Relaxed surfaces of AlRhO3 (R3c)

Miller indices refer to the conventional cell with roughly a = 5.0 Å, c = 13.4 Å. A slab's termination, or an adsorbate's site, needn't be the most stable one. Unless it was free, the lattice is the bulk crystal's, which may come from another functional.

A (01-12) slab (6 Al, 18 O and 6 Rh atoms), relaxed in r2SCAN with the first 10 atoms held:
30
Lattice="4.9679 0 0 0 5.3122 0 0 0 23.775" pbc="T T F"
O 1.854 1.627 10.791
O 0.629 4.283 10.791
Rh 0 2.415 11.224
Rh 2.484 5.071 11.224
O 3.988 0.809 12.066
O 3.464 3.465 12.066
Al 2.484 1.998 12.661
Al 0 4.654 12.661
O 1.61 0.221 12.984
O 0.874 2.877 12.984
O 3.128 1.285 7.271
O 4.324 3.941 7.271
Rh 4.891 2.081 7.67
Rh 2.561 4.738 7.67
O 0.985 0.494 8.478
O 1.499 3.15 8.478
Al 2.438 1.683 8.992
Al 0.046 4.339 8.992
O 4.092 2.545 9.402
O 3.36 5.202 9.402
O 3.128 1.984 14.395
O 4.324 4.64 14.395
Rh 2.453 0.129 14.897
Rh 0.031 2.785 14.897
O 0.975 1.165 15.807
O 1.509 3.821 15.807
Al 2.667 2.377 16.163
Al 4.785 5.033 16.163
O 3.356 0.716 16.642
O 4.095 3.372 16.642

A (11-20) slab (10 Al, 30 O and 10 Rh atoms), relaxed in r2SCAN:
50
Lattice="5.3122 0 0 0.6664 7.2426 0 0 0 26.236" pbc="T T F"
O 3.118 5.557 7.248
O 4.902 2.891 7.351
O 0.943 0.705 7.581
Rh 4.646 4.711 8.099
Rh 4.401 1.13 8.18
Al 1.81 6.234 8.201
Al 1.197 2.494 8.257
O 1.299 4.28 8.742
O 5.219 6.499 8.987
O 2.76 1.988 9.128
O 5.397 1.925 9.695
O 2.584 6.512 9.824
O 4.009 4.337 9.99
Al 3.942 2.572 10.646
Rh 2.104 4.739 10.614
Al 4.369 6.197 10.6
Rh 1.739 1.113 10.654
O 3.606 0.703 11.276
O 2.201 2.884 11.505
O 5.813 5.585 11.611
O 3.147 5.584 12.138
O 4.861 2.887 12.239
O 0.966 0.685 12.503
Rh 4.409 1.128 13.125
Al 1.343 2.553 13.127
Rh 4.742 4.75 13.111
Al 1.676 6.174 13.109
O 1.3 4.307 13.733
O 5.194 6.509 13.997
O 2.814 1.963 14.098
O 5.48 1.964 14.625
O 2.534 6.506 14.731
O 3.939 4.324 14.96
Rh 1.771 1.118 15.622
Al 4.036 2.576 15.636
Rh 2.072 4.734 15.582
Al 4.275 6.193 15.59
O 3.676 0.716 16.246
O 2.251 2.891 16.412
O 5.73 5.546 16.541
O 3.093 5.609 17.108
O 4.886 2.878 17.249
O 0.966 0.659 17.494
Al 1.477 2.613 18.035
Al 1.53 6.116 17.979
Rh 4.313 1.09 18.137
Rh 4.734 4.751 18.056
O 1.276 4.326 18.655
O 5.235 6.512 18.885
O 2.785 1.936 18.988

A (0001) slab (6 Al, 18 O and 6 Rh atoms), relaxed in r2SCAN with the first 12 atoms held:
30
Lattice="4.9679 0 0 -2.4839 4.3023 0 0 0 27.3291" pbc="T T F"
Rh 0 0 11.216
Al 0 2.868 11.641
O -0.629 1.373 12.555
O 1.61 3.071 12.555
O -0.98 4.161 12.555
Rh 2.484 1.434 13.452
Al 0 0 13.877
O 3.358 0.202 14.791
O 0.98 1.293 14.791
O 3.113 2.807 14.791
Rh 0 2.868 15.688
Al 2.484 1.434 16.113
Al 0 0 8.02
O 1.687 0.142 8.091
O 4.001 1.39 8.091
O 1.763 2.77 8.091
Rh 0 2.868 9.062
Al 2.484 1.434 9.192
O 0.898 1.604 10.323
O -1.544 2.722 10.323
O 0.645 4.278 10.323
O -0.866 1.609 17.037
O 1.523 2.748 17.037
O -0.658 4.248 17.037
Rh 0 0 18.035
Al 0 2.868 18.266
O 0.661 1.435 19.241
O -1.571 3.012 19.241
O 0.91 4.157 19.241
Rh 2.484 1.434 19.829

A (11-23) slab (10 Al, 30 O and 10 Rh atoms), relaxed in r2SCAN with the first 16 atoms held:
50
Lattice="5.3122 0 0 2.3229 8.2851 0 0 0 24.9905" pbc="T T F"
O 5.788 5.614 10.55
O 4.283 0.435 10.642
Rh 2.415 0.812 11.306
Al 4.321 6.236 11.513
O 2.543 6.881 12.185
O 1.627 3.802 12.278
Rh 5.071 3.046 12.392
O 0.809 1.326 12.492
O 5.2 7.542 12.507
Al 4.654 0.185 12.598
O 3.465 1.797 12.721
O 4.283 4.904 12.813
Rh 2.415 5.281 13.478
Al 1.998 2.419 13.684
O 5.533 3.064 14.357
O 6.939 8.27 14.449
O 4.752 6.294 7.747
Al 6.395 5.89 7.883
O 3.941 3.109 8.016
Rh 2.111 2.363 8.15
O 3.081 0.652 8.159
O 2.331 6.945 8.168
O 0.585 1.077 8.273
Al 3.943 7.844 8.339
O 1.229 4.233 8.417
Al 4.422 1.606 9.094
Rh 4.639 4.559 9.145
O 2.48 2.416 10.054
Rh 2.094 6.864 10.247
O 3.957 7.597 10.17
O 5.172 3.043 10.325
O 3.085 5.111 10.347
Al 1.594 3.989 10.436
Rh 5.1 7.494 14.547
O 6.127 5.792 14.624
O 2.891 3.725 14.706
Al 4.671 4.647 14.69
O 1.925 1.069 14.906
O 3.485 6.272 14.861
Rh 5.39 1.485 15.73
Al 2.099 6.947 15.88
O 4.556 4.431 16.513
O 5.604 7.493 16.57
Al 2.277 0.807 16.711
Rh 2.762 3.628 16.74
O 3.727 1.874 16.814
O 2.996 8.179 16.858
O 1.286 2.372 17.071
O 1.947 5.514 17.076
Rh 5.404 5.751 17.517
